Relaxed structures from a DFT study of interstitial H near the interface of Al2O3 on Al0.25Ga0.75N(0001)

They can include metastable forms and reference structures, such as a clean host or a free molecule. Learned potentials proposed many of the starting structures, and made any amorphous part.

A periodic cell (Al71Ga56H5N75O79, charge +1), relaxed in r2SCAN:
286
Lattice="11.4785 0 0 -0.4415 11.47 0 -0.3357 -0.4538 23.5157" pbc="T T T"
N 3.475 0.888 0.022
N 5.557 3.181 0.029
N 2.511 4.003 0.125
N 10.933 4.793 0.128
N 7.819 5.493 0.06
N 0.789 10.086 0.069
N 0.341 1.682 0.2
N 8.704 2.404 0.163
N 4.691 6.287 0.208
N 6.901 8.591 0.188
N 6.521 0.166 0.318
N 1.717 7.079 0.283
N 10.019 7.843 0.337
N 3.931 9.326 0.252
N 9.098 10.924 0.34
Al 5.159 1.458 0.729
Ga 2.164 2.179 0.729
Ga 7.329 3.72 0.695
Ga 10.461 3.002 0.761
Ga 4.303 4.462 0.775
Ga 1.204 5.255 0.817
Ga 9.549 5.999 0.816
Ga 6.52 6.764 0.785
Ga 2.552 10.621 0.766
Ga 10.943 11.337 0.811
Al 8.267 0.721 0.887
Al 3.468 7.574 0.851
Ga 0.337 8.349 0.86
Ga 8.647 9.094 0.908
Al 5.647 9.837 0.861
N 5.159 1.394 2.671
N 2.141 2.168 2.702
N 10.504 2.966 2.71
N 7.383 3.726 2.688
N 4.303 4.488 2.73
N 6.508 6.796 2.737
N 3.385 7.557 2.736
N 5.647 9.89 2.747
N 2.541 10.666 2.724
N 8.227 0.683 2.764
N 1.227 5.301 2.765
N 9.597 6.01 2.767
N 0.381 8.302 2.798
N 8.711 9.089 2.821
N 10.939 11.369 2.752
Al 6.49 0.182 3.339
Al 3.433 0.93 3.336
Ga 5.626 3.192 3.323
Ga 2.536 3.973 3.348
Ga 3.858 9.361 3.349
Ga 0.355 1.695 3.356
Ga 8.722 2.474 3.354
Ga 10.938 4.744 3.383
Ga 7.817 5.501 3.36
Ga 4.739 6.282 3.355
Al 1.671 7.042 3.38
Ga 10.057 7.804 3.384
Ga 6.938 8.578 3.406
Ga 0.798 10.111 3.397
Ga 9.153 10.89 3.391
N 6.516 0.174 5.239
N 3.402 0.892 5.254
N 0.311 1.718 5.316
N 8.78 2.474 5.313
N 5.641 3.212 5.281
N 2.541 3.973 5.302
N 10.924 4.702 5.343
N 7.806 5.542 5.313
N 4.791 6.311 5.314
N 1.662 7.03 5.278
N 10.033 7.835 5.335
N 3.836 9.38 5.3
N 0.823 10.12 5.344
N 9.171 10.835 5.343
N 6.986 8.557 5.357
Ga 8.283 0.676 5.914
Ga 5.175 1.427 5.895
Ga 2.098 2.187 5.943
Al 10.502 2.953 5.944
Ga 7.413 3.731 5.913
Ga 4.317 4.503 5.891
Ga 1.219 5.25 5.949
Ga 9.602 6.022 5.914
Al 6.527 6.803 5.908
Ga 3.425 7.575 5.917
Ga 0.346 8.321 5.937
Al 8.733 9.083 5.925
Ga 5.63 9.863 5.908
Al 2.55 10.626 5.919
Ga 11.388 -0.088 5.955
N 5.172 1.444 7.848
N 4.276 4.492 7.837
N 6.537 6.803 7.798
N 8.76 9.097 7.824
N 2.575 10.598 7.82
N -0.048 -0.057 7.915
N 8.294 0.7 7.872
N 2.07 2.222 7.929
N 10.504 2.898 7.858
N 7.446 3.699 7.869
N 1.255 5.217 7.932
N 9.622 6.009 7.858
N 3.435 7.615 7.875
N 0.358 8.307 7.891
N 5.59 9.869 7.857
Al 8.75 2.44 8.449
Ga 5.639 3.235 8.431
Ga 4.764 6.295 8.414
Ga 6.969 8.615 8.429
Ga 6.515 0.185 8.481
Ga 3.413 0.909 8.491
Al 0.34 1.682 8.527
Al 2.581 3.967 8.476
Ga 10.908 4.715 8.493
Ga 7.847 5.523 8.461
Ga 1.685 7.04 8.511
Ga 10.063 7.789 8.492
Al 3.864 9.371 8.465
Ga 0.818 10.09 8.53
Ga 9.203 10.886 8.489
N 8.775 2.453 10.334
N 4.779 6.274 10.34
N 6.482 0.196 10.439
N 5.626 3.272 10.376
N 2.664 3.976 10.402
N 7.825 5.541 10.417
N 10.072 7.757 10.441
N 6.954 8.696 10.367
N 3.871 9.405 10.364
N 9.233 10.892 10.441
N 3.406 0.87 10.467
N 0.324 1.679 10.486
N 10.87 4.688 10.47
N 1.704 7.003 10.504
N 0.87 10.039 10.5
Ga 7.429 3.718 10.905
Ga 1.225 5.173 10.894
Ga 6.515 6.87 10.947
Ga 5.164 1.504 10.996
Ga 2.124 2.198 11.001
Al 10.452 2.914 11.006
Al 4.402 4.557 10.983
Ga 3.509 7.596 10.969
Ga 8.766 9.114 10.97
Al 5.613 9.908 10.973
Ga 8.288 0.675 11.065
Ga 0.349 8.251 11.129
Al 2.576 10.586 11.112
Ga -0.04 -0.191 11.179
Ga 9.55 6.016 11.161
H 8.272 0.681 12.6
O 1.044 4.888 12.747
O 6.607 7.35 12.721
O 5.375 9.935 12.717
O 4.837 2.015 12.829
O 10.419 2.908 12.836
O 7.41 3.441 12.761
O 4.761 4.759 12.757
O 3.906 7.509 12.779
O 9.099 8.989 12.795
O 2.63 10.774 12.913
O 1.975 2.324 12.957
O 9.026 6.146 13.026
O 0.234 7.846 13.016
O -0.208 10.733 12.991
Al 0.588 3.321 13.525
Al 8.158 7.715 13.523
Al 5.757 3.404 13.618
Al 0.861 6.346 13.726
Al 5.351 8.33 13.69
Al 8.797 2.898 13.792
Al 4.043 6.06 13.776
Al 4.221 10.775 13.832
Al 10.598 9.207 13.941
Al 3.433 2.093 13.952
Al 1.185 11.085 14.204
O 8.751 1.318 14.631
O 2.433 6.151 14.595
O 6.975 8.57 14.75
O 5.601 0.462 14.814
O -0.315 5.657 14.824
Al 9.316 5.846 14.799
O 4.221 3.467 14.851
O 5.122 6.768 14.937
O 4.33 9.357 14.87
O 3.168 0.654 14.995
O 9.512 7.676 15.021
O 0.503 0.733 15.106
O 6.852 2.976 15.063
O 9.306 4.011 15.084
O 0.726 9.565 15.101
O 9.467 10.217 15.073
Al 10.209 0.44 15.249
O 0.64 3.272 15.275
Al 7.114 1.098 15.443
O 7.552 5.82 15.587
Al 8.031 9.545 15.841
H 0.111 6.588 15.975
Al 6.523 7.253 16.025
Al 10.868 4.355 16.068
Al 7.398 4.164 16.294
Al 2.437 6.515 16.33
Al 4.557 0.805 16.367
O 7.281 11.017 16.417
Al 0.567 1.874 16.57
Al 4.264 3.894 16.588
O 0.726 6.986 16.635
Al 4.138 9.132 16.568
O 2.697 8.194 16.732
Al 0.928 8.902 16.744
O 10.309 1.291 16.774
O 9.816 5.74 16.885
O 6.205 1.408 17.027
Al 9.579 7.528 17.018
O 7.928 8.185 17.008
O 3.798 2.287 17.148
O 3.112 5.15 17.212
O 5.351 7.984 17.236
O 5.85 4.43 17.259
O 10.654 8.915 17.318
O 4.021 10.735 17.331
O -0.198 3.414 17.517
O 8.517 3.724 17.638
Al 7.156 0.3 17.939
O 1.514 1.321 18.004
Al 9.589 2.363 17.972
O 1.507 9.75 18.325
Al 9.076 5.273 18.598
O 8.476 1.121 18.666
Al 3.247 2.233 18.836
O 9.671 7.122 18.906
Al 5.045 7.602 18.942
Al 10.277 9.302 19.007
Al 1.534 -0.117 19.083
Al 5.833 4.558 19.114
O 5.911 10.732 19.117
O 2.083 3.61 19.185
Al 2.861 5.25 19.237
O 4.58 5.931 19.245
O -0.635 10.987 19.229
Al 0.262 3.391 19.33
O 1.609 6.576 19.265
O 3.732 8.759 19.286
O 8.67 10.064 19.252
Al 4.101 10.59 19.256
O 3.381 0.514 19.473
O 10.538 2.096 19.482
O 4.758 3.177 19.543
O 10.643 4.863 19.483
Al 1.923 8.384 19.514
Al 9.83 0.421 19.608
O 7.504 5.114 19.561
Al -0.233 6.605 19.734
Al 7.1 9.605 19.74
O 6.476 8.013 19.813
O 0.085 8.443 19.966
O 1.589 -0.379 21.022
O 6.697 2.012 21.217
O 0.527 3.541 21.213
O 2.996 5.065 21.16
O 3.976 10.537 21.212
O 9.274 0.545 21.319
O 2.03 8.553 21.339
O 3.363 2.205 21.421
Al 5.197 2.843 21.433
O 5.754 4.695 21.375
O 8.916 3.775 21.47
Al 7.565 5.047 21.525
O 10.787 6.288 21.477
O 7.212 9.674 21.51
Al 3.157 0.372 21.569
O 7.994 6.839 21.603
O 4.798 7.549 21.591
O 9.996 9.2 21.634
Al 0.46 9.505 21.644
Al 10.574 4.462 21.742
Al 8.308 2.049 21.79
Al 2.212 3.566 21.765
Al 6.599 7.989 21.763
Al 4.427 5.816 21.865
Al 3.648 8.916 21.901
Al 9.596 7.465 22.031
Al 8.723 10.399 22.039
H -0.003 1.206 22.694
H 6.213 -0.31 22.808
H 1.348 6.648 22.778

A periodic cell (Al71Ga56H5N75O79, charge +1), relaxed in r2SCAN:
286
Lattice="11.4785 0 0 -0.4415 11.47 0 -0.3357 -0.4538 23.5157" pbc="T T T"
N 3.493 0.891 0.023
N 5.576 3.184 0.041
N 2.527 4.004 0.126
N 10.948 4.798 0.122
N 7.841 5.5 0.07
N 0.801 10.095 0.067
N 0.355 1.687 0.201
N 8.72 2.405 0.159
N 4.709 6.296 0.208
N 6.92 8.597 0.188
N 6.536 0.169 0.32
N 1.734 7.085 0.281
N 10.039 7.85 0.327
N 3.949 9.334 0.261
N 9.114 10.926 0.336
Al 5.175 1.463 0.733
Ga 2.179 2.183 0.728
Ga 7.347 3.726 0.695
Ga 10.474 3.009 0.756
Ga 4.319 4.47 0.772
Ga 1.218 5.259 0.81
Ga 9.569 6.005 0.814
Ga 6.537 6.769 0.785
Ga 2.565 10.628 0.766
Ga 10.956 11.344 0.811
Al 8.282 0.724 0.886
Al 3.484 7.578 0.85
Ga 0.353 8.355 0.855
Ga 8.665 9.096 0.904
Al 5.666 9.841 0.866
N 5.168 1.395 2.676
N 2.149 2.17 2.703
N 10.512 2.97 2.709
N 7.393 3.729 2.692
N 4.311 4.492 2.731
N 6.518 6.8 2.741
N 3.393 7.56 2.737
N 2.549 10.669 2.726
N 8.237 0.685 2.764
N 1.235 5.305 2.762
N 9.607 6.015 2.767
N 0.39 8.307 2.796
N 8.721 9.092 2.821
N 5.658 9.894 2.752
N 10.946 11.372 2.754
Al 6.499 0.185 3.342
Al 3.44 0.933 3.337
Ga 5.634 3.195 3.321
Ga 2.543 3.976 3.343
Ga 3.866 9.365 3.348
Ga 0.362 1.699 3.355
Ga 8.731 2.477 3.354
Ga 10.945 4.747 3.38
Ga 7.827 5.504 3.359
Ga 4.747 6.285 3.354
Al 1.678 7.045 3.377
Ga 10.066 7.808 3.383
Ga 6.948 8.58 3.408
Ga 0.805 10.115 3.397
Ga 9.16 10.893 3.392
N 6.518 0.175 5.243
N 3.403 0.893 5.256
N 0.311 1.72 5.316
N 8.781 2.475 5.316
N 5.642 3.212 5.281
N 2.539 3.974 5.298
N 10.924 4.704 5.344
N 7.808 5.544 5.316
N 4.791 6.313 5.315
N 1.66 7.032 5.277
N 10.033 7.836 5.337
N 3.837 9.384 5.301
N 0.824 10.123 5.346
N 9.171 10.837 5.348
N 6.987 8.56 5.362
Ga 8.282 0.678 5.919
Ga 5.175 1.427 5.897
Ga 2.098 2.188 5.94
Al 10.502 2.956 5.944
Ga 7.413 3.732 5.912
Ga 4.316 4.502 5.884
Ga 1.219 5.251 5.947
Ga 9.604 6.024 5.916
Al 6.527 6.804 5.908
Ga 3.423 7.579 5.912
Ga 0.345 8.323 5.936
Al 8.734 9.084 5.926
Ga 5.629 9.865 5.911
Al 2.55 10.628 5.922
Ga 11.389 -0.085 5.955
N 4.267 4.487 7.829
N 6.531 6.803 7.803
N 8.757 9.096 7.828
N 2.568 10.598 7.825
N -0.055 -0.056 7.92
N 8.285 0.701 7.883
N 5.165 1.44 7.852
N 2.062 2.221 7.925
N 10.497 2.901 7.86
N 7.438 3.698 7.87
N 1.247 5.217 7.931
N 9.617 6.011 7.865
N 3.423 7.617 7.87
N 0.348 8.309 7.892
N 5.581 9.869 7.865
Ga 5.628 3.231 8.429
Ga 4.747 6.292 8.395
Ga 6.965 8.619 8.426
Ga 6.504 0.185 8.495
Ga 3.402 0.911 8.497
Al 0.333 1.685 8.528
Al 8.746 2.443 8.452
Al 2.571 3.963 8.472
Ga 10.903 4.716 8.498
Ga 7.842 5.518 8.458
Ga 1.674 7.041 8.508
Ga 10.059 7.79 8.5
Al 3.854 9.369 8.47
Ga 0.811 10.089 8.531
Ga 9.196 10.885 8.488
N 8.77 2.461 10.338
N 4.747 6.268 10.317
N 5.606 3.265 10.371
N 2.649 3.97 10.394
N 7.812 5.536 10.422
N 6.949 8.696 10.367
N 3.853 9.396 10.374
N 9.22 10.889 10.444
N 6.465 0.192 10.465
N 3.383 0.873 10.473
N 0.309 1.682 10.485
N 10.858 4.693 10.485
N 1.68 7.003 10.496
N 10.064 7.758 10.46
N 0.856 10.039 10.505
Ga 7.404 3.709 10.905
Ga 1.221 5.171 10.895
Ga 6.478 6.86 10.892
Ga 5.136 1.505 11.017
Ga 2.103 2.205 11.025
Al 10.449 2.918 11.024
Al 4.382 4.553 10.974
Ga 3.48 7.58 10.973
Ga 8.761 9.117 10.977
Al 5.595 9.895 10.985
Ga 8.279 0.681 11.055
Ga 0.346 8.252 11.146
Al 2.56 10.591 11.117
Ga -0.051 -0.179 11.163
Ga 9.534 6.015 11.162
H 8.317 0.715 12.592
O 4.745 4.755 12.736
O 1.1 4.891 12.741
O 6.496 7.33 12.666
O 5.33 9.878 12.73
O 4.774 2.02 12.845
O 7.358 3.387 12.751
O 3.806 7.441 12.791
O 9.071 8.957 12.828
O 10.407 2.921 12.859
O 2.603 10.797 12.919
O 1.917 2.334 12.97
O -0.233 10.754 12.981
O 8.954 6.173 13.064
O 0.252 7.869 13.054
Al 8.033 7.679 13.413
Al 0.558 3.374 13.607
Al 5.71 3.398 13.612
Al 8.759 2.804 13.735
Al 0.873 6.328 13.734
Al 5.25 8.259 13.68
Al 3.979 5.988 13.814
Al 4.178 10.715 13.833
Al 10.601 9.277 13.936
Al 3.374 2.147 13.978
Al 1.593 -0.26 14.189
O 8.663 1.258 14.629
O 11.038 5.584 14.657
O 2.392 6.13 14.666
O 7.016 8.519 14.718
O 5.52 0.398 14.822
O 4.141 3.558 14.832
Al 9.211 5.617 14.797
O 5.105 6.762 14.9
H 10.607 7.098 14.924
O 4.25 9.289 14.874
O 3.076 0.717 15.021
O 0.416 0.878 15.007
O 6.678 2.905 15.081
O 9.043 3.893 15.059
O 9.859 7.717 15.106
O 0.731 9.719 15.142
O 9.457 10.219 15.102
Al 10.158 0.467 15.256
Al 7.022 1.076 15.441
O 0.77 3.42 15.354
O 7.504 5.812 15.505
Al 7.996 9.558 15.839
Al 6.511 7.219 15.995
Al 7.464 4.098 16.213
Al -0.16 4.778 16.323
Al 4.492 0.764 16.372
Al 2.313 6.363 16.439
O 7.23 10.996 16.415
Al 0.535 1.966 16.548
Al 4.33 3.884 16.585
Al 4.022 9.029 16.572
O 2.488 8.119 16.72
O 10.307 1.284 16.78
O 9.688 5.711 16.821
Al 0.982 9.168 16.796
O 0.701 6.158 16.928
O 8.015 8.146 16.926
O 6.141 1.349 17.041
O 3.807 2.289 17.135
Al 9.678 7.488 17.056
O 5.917 4.427 17.233
O 5.322 7.944 17.207
O 3.251 5.136 17.286
O 3.946 10.666 17.297
O 10.811 8.83 17.37
O -0.215 3.429 17.536
O 8.477 3.695 17.671
Al 7.148 0.298 17.943
O 1.491 1.332 17.968
Al 9.606 2.386 17.952
O 1.575 9.835 18.385
O 8.48 1.113 18.647
Al 9.065 5.233 18.579
Al 3.289 2.261 18.829
O 9.719 7.115 18.895
Al 5.075 7.588 18.94
Al 10.295 9.269 19.044
Al 1.527 -0.049 19.112
Al 5.881 4.554 19.069
O 5.89 10.718 19.097
O 2.103 3.603 19.202
O 3.745 8.735 19.239
O 8.675 10.037 19.207
Al 4.073 10.579 19.222
O -0.629 10.966 19.231
Al 0.276 3.379 19.332
Al 2.92 5.234 19.253
O 4.645 5.927 19.297
O 1.69 6.576 19.369
O 3.393 0.547 19.461
O 10.545 2.085 19.479
O 4.789 3.196 19.533
O 10.643 4.852 19.486
Al 1.951 8.379 19.537
Al 9.835 0.419 19.582
O 7.521 5.127 19.577
Al -0.173 6.577 19.708
Al 7.102 9.622 19.736
O 6.504 8.022 19.796
O 0.128 8.437 19.973
O 1.591 -0.332 21.033
O 6.707 2 21.22
O 0.543 3.535 21.216
O 3.039 5.044 21.176
O 3.978 10.537 21.186
O 9.28 0.537 21.3
O 3.399 2.212 21.429
Al 5.222 2.857 21.436
O 5.785 4.685 21.418
O 2.058 8.597 21.352
O 8.928 3.773 21.474
Al 7.583 5.051 21.527
O 10.814 6.287 21.463
O 7.225 9.684 21.503
Al 3.181 0.386 21.567
O 8.015 6.846 21.603
O 4.821 7.565 21.59
O 10.01 9.206 21.606
Al 0.484 9.528 21.642
Al 10.588 4.465 21.728
Al 8.322 2.047 21.782
Al 2.232 3.562 21.763
Al 6.622 7.996 21.759
Al 4.461 5.819 21.859
Al 3.676 8.931 21.916
Al 9.625 7.463 22.017
Al 8.739 10.403 22.036
H 0.014 1.21 22.695
H 6.23 -0.302 22.81
H 1.363 6.651 22.776

A periodic cell (Al71Ga56H5N75O79, net moment 1 μB), relaxed in r2SCAN:
286
Lattice="11.4785 0 0 -0.4415 11.47 0 -0.3357 -0.4538 23.5157" pbc="T T T"
N 3.477 0.887 0.014
N 5.556 3.181 0.016
N 2.511 4.003 0.119
N 10.933 4.794 0.123
N 7.818 5.493 0.052
N 0.789 10.085 0.062
N 0.341 1.682 0.192
N 8.703 2.403 0.155
N 4.69 6.287 0.201
N 6.901 8.592 0.183
N 3.933 9.326 0.247
N 6.521 0.166 0.312
N 1.719 7.08 0.276
N 10.019 7.844 0.332
N 9.098 10.925 0.335
Al 5.159 1.458 0.726
Ga 2.164 2.179 0.727
Ga 7.329 3.721 0.693
Ga 10.461 3.002 0.758
Ga 4.302 4.462 0.772
Ga 1.205 5.256 0.815
Ga 9.549 5.999 0.815
Ga 6.52 6.764 0.783
Al 3.468 7.574 0.849
Ga 2.552 10.622 0.764
Ga 10.944 11.338 0.809
Al 8.266 0.721 0.885
Ga 0.338 8.349 0.858
Ga 8.647 9.095 0.907
Al 5.648 9.837 0.859
N 5.16 1.394 2.665
N 2.142 2.167 2.697
N 10.504 2.966 2.704
N 7.382 3.727 2.682
N 4.303 4.488 2.724
N 6.508 6.797 2.732
N 3.385 7.557 2.731
N 5.648 9.891 2.742
N 2.541 10.667 2.719
N 10.939 11.369 2.748
N 8.226 0.683 2.759
N 1.227 5.303 2.76
N 9.596 6.011 2.763
N 0.382 8.303 2.794
N 8.711 9.09 2.818
Al 6.49 0.182 3.338
Al 3.433 0.93 3.334
Ga 5.626 3.192 3.323
Ga 2.536 3.973 3.347
Ga 3.858 9.361 3.349
Ga 0.356 1.695 3.356
Ga 8.722 2.475 3.353
Ga 10.937 4.744 3.382
Ga 7.817 5.501 3.361
Ga 4.739 6.281 3.355
Al 1.672 7.043 3.378
Ga 10.057 7.805 3.384
Ga 6.939 8.578 3.406
Ga 0.798 10.112 3.397
Ga 9.153 10.891 3.391
N 6.517 0.174 5.236
N 3.404 0.891 5.251
N 0.311 1.718 5.314
N 8.781 2.474 5.31
N 5.642 3.212 5.279
N 2.543 3.973 5.298
N 10.924 4.701 5.341
N 7.806 5.542 5.312
N 4.792 6.311 5.312
N 1.663 7.031 5.274
N 10.033 7.835 5.334
N 3.836 9.38 5.298
N 0.824 10.121 5.342
N 9.17 10.834 5.341
N 6.986 8.557 5.356
Ga 8.284 0.676 5.915
Ga 5.176 1.427 5.896
Ga 2.099 2.188 5.942
Al 10.502 2.953 5.943
Ga 7.414 3.731 5.915
Ga 4.318 4.503 5.892
Ga 1.221 5.25 5.949
Ga 9.603 6.022 5.916
Al 6.527 6.803 5.91
Ga 3.425 7.575 5.919
Ga 0.347 8.322 5.938
Al 8.733 9.083 5.927
Ga 5.63 9.863 5.91
Al 2.551 10.626 5.919
Ga 11.388 -0.087 5.956
N 5.173 1.445 7.849
N 4.277 4.492 7.839
N 6.537 6.804 7.8
N 8.76 9.098 7.824
N 2.576 10.598 7.82
N -0.048 -0.056 7.917
N 8.293 0.701 7.873
N 2.07 2.223 7.929
N 10.502 2.896 7.856
N 7.447 3.699 7.871
N 1.258 5.217 7.931
N 9.623 6.009 7.86
N 3.436 7.617 7.877
N 0.358 8.308 7.892
N 5.589 9.869 7.859
Al 8.751 2.44 8.449
Ga 5.64 3.235 8.435
Ga 4.764 6.295 8.416
Ga 6.97 8.616 8.431
Ga 6.515 0.186 8.483
Ga 3.413 0.909 8.493
Al 0.339 1.684 8.528
Al 2.581 3.967 8.478
Ga 10.911 4.714 8.494
Ga 7.848 5.524 8.464
Ga 1.685 7.04 8.515
Ga 10.064 7.789 8.495
Al 3.864 9.372 8.467
Ga 0.818 10.09 8.532
Ga 9.204 10.886 8.492
N 8.776 2.452 10.336
N 4.78 6.275 10.344
N 6.485 0.196 10.443
N 5.628 3.272 10.382
N 2.669 3.974 10.406
N 7.827 5.542 10.422
N 10.072 7.758 10.446
N 6.953 8.697 10.371
N 3.873 9.406 10.368
N 9.234 10.891 10.445
N 3.408 0.868 10.472
N 0.323 1.679 10.487
N 10.872 4.685 10.473
N 1.704 7.002 10.511
N 0.872 10.04 10.506
Ga 7.432 3.72 10.908
Ga 1.226 5.17 10.896
Ga 6.517 6.87 10.947
Ga 5.164 1.503 10.999
Ga 2.124 2.197 11
Al 10.453 2.913 11.005
Al 4.403 4.558 10.985
Ga 3.507 7.595 10.972
Ga 8.767 9.113 10.972
Al 5.613 9.909 10.974
Ga 8.29 0.674 11.065
Ga 0.349 8.251 11.133
Al 2.576 10.586 11.115
Ga -0.038 -0.189 11.181
Ga 9.554 6.014 11.165
H 8.269 0.688 12.602
O 6.603 7.351 12.725
O 5.379 9.936 12.721
O 4.84 2.013 12.838
O 10.419 2.901 12.84
O 7.411 3.44 12.768
O 4.764 4.759 12.762
O 1.042 4.882 12.753
O 3.907 7.513 12.786
O 9.095 8.991 12.803
O 2.631 10.774 12.92
O 1.975 2.316 12.963
O 9.016 6.147 13.039
O 0.229 7.849 13.029
O -0.209 10.731 12.999
Al 0.589 3.313 13.524
Al 8.154 7.714 13.523
Al 5.758 3.405 13.62
Al 0.858 6.344 13.724
Al 5.35 8.331 13.689
Al 8.801 2.897 13.789
Al 4.041 6.06 13.777
Al 4.225 10.775 13.83
Al 10.6 9.208 13.94
Al 3.434 2.094 13.955
Al 1.186 11.085 14.204
O 8.75 1.32 14.637
O 2.43 6.151 14.598
O 5.602 0.459 14.819
O -0.317 5.66 14.831
Al 9.311 5.848 14.804
O 6.973 8.569 14.755
O 4.219 3.468 14.857
O 5.119 6.766 14.944
O 4.33 9.358 14.871
O 3.168 0.658 15.004
O 9.509 7.677 15.034
O 0.504 0.733 15.11
O 6.846 2.975 15.071
O 9.303 4.01 15.088
O 0.73 9.569 15.108
O 9.468 10.217 15.079
Al 10.21 0.441 15.248
O 0.637 3.271 15.277
Al 7.113 1.101 15.445
O 7.549 5.82 15.599
Al 8.032 9.544 15.843
H 0.113 6.587 15.975
Al 6.52 7.253 16.028
Al 10.866 4.355 16.067
Al 7.394 4.162 16.299
Al 2.436 6.514 16.33
Al 4.554 0.805 16.368
O 7.279 11.016 16.418
Al 0.566 1.873 16.57
Al 4.263 3.893 16.591
O 0.726 6.985 16.64
Al 4.137 9.132 16.568
O 2.697 8.193 16.735
Al 0.928 8.902 16.746
O 10.309 1.289 16.775
O 9.814 5.74 16.89
O 6.202 1.406 17.031
Al 9.578 7.531 17.015
O 7.926 8.188 17.015
O 3.797 2.287 17.154
O 3.111 5.15 17.215
O 5.351 7.986 17.238
O 5.848 4.427 17.265
O 10.655 8.915 17.321
O 4.021 10.734 17.331
O -0.201 3.413 17.517
O 8.516 3.722 17.64
Al 7.156 0.298 17.939
O 1.51 1.32 18.006
Al 9.59 2.363 17.971
O 1.509 9.751 18.325
Al 9.075 5.274 18.597
O 8.475 1.121 18.664
Al 3.25 2.234 18.843
O 9.672 7.128 18.908
Al 5.045 7.602 18.943
Al 10.273 9.296 19.011
Al 1.533 -0.118 19.082
Al 5.833 4.56 19.121
O 5.91 10.73 19.117
O 2.082 3.611 19.18
Al 2.861 5.249 19.235
O 4.579 5.932 19.243
O 8.668 10.064 19.244
O -0.636 10.982 19.23
Al 0.261 3.392 19.329
O 1.61 6.576 19.264
O 3.733 8.759 19.283
Al 4.1 10.59 19.255
O 3.382 0.513 19.47
O 10.538 2.094 19.481
O 4.758 3.178 19.544
O 10.644 4.866 19.477
Al 1.925 8.384 19.512
Al 9.829 0.419 19.605
O 7.505 5.118 19.559
Al -0.232 6.605 19.732
Al 7.1 9.603 19.736
O 6.477 8.012 19.809
O 0.089 8.442 19.965
O 1.59 -0.38 21.016
O 6.699 2.015 21.206
O 0.526 3.544 21.207
O 2.996 5.064 21.155
O 3.976 10.536 21.207
O 9.271 0.543 21.313
O 2.033 8.554 21.335
O 3.359 2.204 21.41
Al 5.198 2.842 21.436
O 5.755 4.697 21.366
O 8.917 3.776 21.463
Al 7.566 5.049 21.526
O 10.787 6.288 21.473
O 7.213 9.674 21.505
Al 3.157 0.371 21.568
O 7.994 6.841 21.598
O 4.798 7.549 21.583
O 9.994 9.2 21.623
Al 0.461 9.505 21.642
Al 10.573 4.463 21.743
Al 8.308 2.05 21.786
Al 2.21 3.566 21.763
Al 6.6 7.989 21.763
Al 4.427 5.816 21.862
Al 3.65 8.916 21.901
Al 9.596 7.466 22.028
Al 8.723 10.4 22.037
H -0.002 1.205 22.685
H 6.214 -0.31 22.802
H 1.349 6.648 22.771
